Relaxed structures: P3m1 CuScS2(11-20) on F-43m LiAlSi(110)

2 cells of CuScS2(11-20) on 3 of LiAlSi(110), with [0001] along [001]; the film is strained by −1.2% and −2.9% in the plane and +1.8% along its normal. The learned potential PET-MAD placed the film on the substrate, for up to three pairs of terminations. DFT then relaxed up to 6 Å on each side of the interface, with the rest of the substrate held and the rest of the film rigid, and the same atoms of each slab alone.

The interface (33 Al, 24 Cu, 33 Li, 48 S, 24 Sc and 33 Si atoms), relaxed in r2SCAN+rVV10:
195
Lattice="0 5.9088 0 -12.5344 0 0 0 0 57.6" pbc="T T F"
Li -12.532 0.161 6.657
Li -8.354 0.161 6.657
Li -4.176 0.161 6.657
Si -10.444 4.47 6.908
Si -6.266 4.47 6.908
Si -2.087 4.47 6.908
Al -12.533 3.345 7.444
Al -8.355 3.345 7.444
Al -4.177 3.345 7.444
Si -12.531 1.431 9.044
Si -8.353 1.431 9.044
Si -4.175 1.431 9.044
Al -10.441 5.857 9.013
Al -6.263 5.857 9.013
Al -2.085 5.857 9.013
Li -10.444 2.922 9.11
Li -6.266 2.922 9.11
Li -2.088 2.922 9.11
Li -12.533 0.005 11.146
Li -8.355 0.005 11.146
Li -4.177 0.005 11.146
Al -12.532 2.965 11.136
Al -8.354 2.965 11.136
Al -4.176 2.965 11.136
Si -10.443 4.444 11.161
Si -6.265 4.444 11.161
Si -2.087 4.444 11.161
Al -10.445 0 13.222
Al -6.267 0 13.222
Al -2.089 0 13.222
Si -8.356 1.477 13.222
Si -4.178 1.477 13.222
Si 0 1.477 13.222
Li -10.445 2.954 13.222
Li -6.267 2.954 13.222
Li -2.089 2.954 13.222
Li -8.356 0 15.311
Li -4.178 0 15.311
Li 0 0 15.311
Al -8.356 2.954 15.311
Al -4.178 2.954 15.311
Al 0 2.954 15.311
Si -10.445 4.432 15.311
Si -6.267 4.432 15.311
Si -2.089 4.432 15.311
Al -10.445 0 17.4
Al -6.267 0 17.4
Al -2.089 0 17.4
Si -8.356 1.477 17.4
Si -4.178 1.477 17.4
Si 0 1.477 17.4
Li -10.445 2.954 17.4
Li -6.267 2.954 17.4
Li -2.089 2.954 17.4
Li -8.356 0 19.489
Li -4.178 0 19.489
Li 0 0 19.489
Al -8.356 2.954 19.489
Al -4.178 2.954 19.489
Al 0 2.954 19.489
Si -10.445 4.432 19.489
Si -6.267 4.432 19.489
Si -2.089 4.432 19.489
Al -10.445 0 21.578
Al -6.267 0 21.578
Al -2.089 0 21.578
Si -8.356 1.477 21.578
Si -4.178 1.477 21.578
Si 0 1.477 21.578
Li -10.445 2.954 21.578
Li -6.267 2.954 21.578
Li -2.089 2.954 21.578
Al -8.351 2.954 23.645
Li -8.353 5.865 23.605
Li -4.184 0.044 23.701
Al -4.171 2.966 23.677
Al -0.017 2.952 23.667
Si -10.456 4.424 23.679
Si -6.248 4.44 23.66
Si -2.1 4.444 23.656
Li -0.001 5.908 23.663
Si -8.355 1.37 25.644
Li -10.468 2.779 25.556
Al -2.106 0.042 25.725
Li -6.234 2.929 25.675
Li -2.051 3.014 25.749
Al -6.252 0.004 25.766
Si -0.017 1.425 25.77
Si -4.152 1.525 25.845
Al -10.427 5.865 25.807
Al -8.351 3.138 27.257
Al -0.05 3.02 27.704
Al -4.175 3.361 27.652
Si -10.423 4.216 27.735
Si -6.396 4.463 27.794
Si -1.958 4.635 27.826
Li -12.06 0.177 28.193
Li -7.988 0.605 28.295
Li -4.58 0.536 28.51
Cu -1.484 0.015 29.745
S -0.16 1.881 29.78
Cu -6.458 5.394 29.949
S -6.386 1.756 29.969
S -10.528 4.82 29.981
Sc -8.404 3.356 30.077
Sc -2.27 3.296 30.18
S -4.318 4.684 30.288
S -9.479 1.889 31.821
Sc -11.558 3.235 31.848
S -1.05 4.782 31.827
S -3.211 1.829 31.95
Sc -5.396 3.068 31.874
S -7.393 4.737 31.944
Cu -9.51 5.571 31.901
Cu -3.171 5.525 32.004
S -0.059 1.882 33.726
S -6.384 1.824 33.841
Sc -8.466 3.189 33.787
Sc -2.194 3.214 33.815
S -10.542 4.741 33.761
S -4.266 4.699 33.827
Cu -6.374 5.511 33.804
Cu -0.148 5.56 33.785
S -9.486 1.852 35.675
S -3.219 1.852 35.675
Sc -11.594 3.184 35.676
Sc -5.327 3.184 35.676
S -7.4 4.724 35.674
S -1.133 4.724 35.674
Cu -9.534 5.531 35.675
Cu -3.267 5.531 35.675
S -6.353 1.852 37.57
S -0.085 1.852 37.57
Sc -8.46 3.184 37.571
Sc -2.193 3.184 37.571
S -10.534 4.724 37.569
S -4.266 4.724 37.569
Cu -6.401 5.531 37.57
Cu -0.134 5.531 37.57
S -9.486 1.852 39.465
S -3.219 1.852 39.465
Sc -11.594 3.184 39.466
Sc -5.327 3.184 39.466
S -7.4 4.724 39.464
S -1.133 4.724 39.464
Cu -9.534 5.531 39.465
Cu -3.267 5.531 39.465
S -6.353 1.852 41.36
S -0.085 1.852 41.36
Sc -8.46 3.184 41.361
Sc -2.193 3.184 41.361
S -10.534 4.724 41.359
S -4.266 4.724 41.359
Cu -6.401 5.531 41.36
Cu -0.134 5.531 41.36
S -9.486 1.852 43.255
S -3.219 1.852 43.255
Sc -11.594 3.184 43.255
Sc -5.327 3.184 43.255
S -7.4 4.724 43.254
S -1.133 4.724 43.254
Cu -9.534 5.531 43.255
Cu -3.267 5.531 43.255
S -6.353 1.852 45.15
S -0.085 1.852 45.15
S -10.534 4.724 45.149
S -4.266 4.724 45.149
Cu -6.401 5.531 45.15
Cu -0.134 5.531 45.15
Sc -8.46 3.184 45.15
Sc -2.193 3.184 45.15
Sc -11.59 3.196 46.98
Sc -5.323 3.196 46.98
S -7.405 4.704 47.033
S -1.138 4.704 47.033
Cu -9.52 5.56 47.015
Cu -3.253 5.56 47.015
S -9.469 1.877 47.063
S -3.202 1.877 47.063
S -6.386 1.801 48.837
S -0.119 1.801 48.837
S -10.526 4.761 48.928
S -4.259 4.761 48.928
Cu -6.476 5.481 49.004
Cu -0.209 5.481 49.004
Sc -8.496 3.147 49.117
Sc -2.229 3.147 49.117
Cu -9.061 5.84 50.286
Cu -2.794 5.84 50.286
Sc -11.614 3.183 50.516
Sc -5.347 3.183 50.516
S -7.322 4.594 50.92
S -1.055 4.594 50.92
S -9.616 1.923 51.012
S -3.349 1.923 51.012

The strained slab of P3m1 CuScS2(11-20) alone (24 Cu, 48 S and 24 Sc atoms), relaxed in r2SCAN+rVV10:
96
Lattice="0 5.9088 0 -12.5344 0 0 0 0 34.56" pbc="T T F"
S -6.489 1.903 6.697
S -0.221 1.904 6.698
S -10.467 4.578 6.773
S -4.199 4.577 6.772
Sc -8.487 3.181 7.178
Sc -2.219 3.181 7.178
Cu -12.194 5.81 7.401
Cu -5.925 5.811 7.401
Sc -11.636 3.134 8.6
Sc -5.369 3.132 8.598
Cu -9.612 5.468 8.676
Cu -3.347 5.468 8.676
S -7.4 4.747 8.766
S -1.133 4.747 8.766
S -9.515 1.784 8.851
S -3.248 1.784 8.851
S -6.344 1.852 10.634
S -0.077 1.852 10.634
Sc -8.46 3.183 10.718
Sc -2.193 3.183 10.718
S -10.543 4.691 10.652
S -4.276 4.691 10.652
Cu -6.395 5.534 10.681
Cu -0.127 5.534 10.681
S -9.494 1.833 12.543
S -3.227 1.833 12.543
Sc -11.602 3.165 12.544
Sc -5.334 3.165 12.544
S -7.408 4.706 12.542
S -1.141 4.706 12.542
Cu -9.542 5.512 12.543
Cu -3.275 5.512 12.543
S -6.36 1.833 14.438
S -0.093 1.833 14.438
Sc -8.468 3.165 14.439
Sc -2.201 3.165 14.439
S -10.541 4.706 14.437
S -4.274 4.706 14.437
Cu -6.408 5.512 14.438
Cu -0.141 5.512 14.438
S -9.494 1.833 16.333
S -3.227 1.833 16.333
Sc -11.602 3.165 16.334
Sc -5.334 3.165 16.334
S -7.408 4.706 16.332
S -1.141 4.706 16.332
Cu -9.542 5.512 16.333
Cu -3.275 5.512 16.333
S -6.36 1.833 18.228
S -0.093 1.833 18.228
Sc -8.468 3.165 18.228
Sc -2.201 3.165 18.228
S -10.541 4.706 18.227
S -4.274 4.706 18.227
Cu -6.408 5.512 18.228
Cu -0.141 5.512 18.228
S -9.494 1.833 20.123
S -3.227 1.833 20.123
Sc -11.602 3.165 20.123
Sc -5.334 3.165 20.123
S -7.408 4.706 20.122
S -1.141 4.706 20.122
Cu -9.542 5.512 20.123
Cu -3.275 5.512 20.123
S -6.36 1.833 22.018
S -0.093 1.833 22.018
Sc -8.468 3.165 22.018
Sc -2.201 3.165 22.018
S -10.541 4.706 22.017
S -4.274 4.706 22.017
Cu -6.408 5.512 22.018
Cu -0.141 5.512 22.018
Sc -11.598 3.177 23.848
Sc -5.331 3.177 23.848
S -9.477 1.858 23.931
S -3.209 1.858 23.931
S -7.413 4.685 23.901
S -1.146 4.685 23.901
Cu -9.528 5.542 23.883
Cu -3.26 5.542 23.883
S -6.394 1.783 25.705
S -0.126 1.783 25.705
S -10.534 4.742 25.796
S -4.267 4.742 25.796
Cu -6.484 5.463 25.872
Cu -0.216 5.463 25.872
Sc -8.504 3.128 25.985
Sc -2.237 3.128 25.985
Cu -9.069 5.821 27.154
Cu -2.801 5.821 27.154
Sc -11.621 3.165 27.384
Sc -5.354 3.165 27.384
S -7.33 4.575 27.788
S -1.063 4.575 27.788
S -9.623 1.904 27.88
S -3.356 1.904 27.88
